Relaxed crystal structures

BaSiP2 (I4/mcm), relaxed in r2SCAN+rVV10:
{"group": "I4/mcm", "cell": {"a": 7.632, "c": 6.38}, "sites": [["Ba", "4a", 0, 0, 0.25], ["Si", "4b", 0, 0.5, 0.25], ["P", "8h", 0.1537, 0.6537, 0]]}
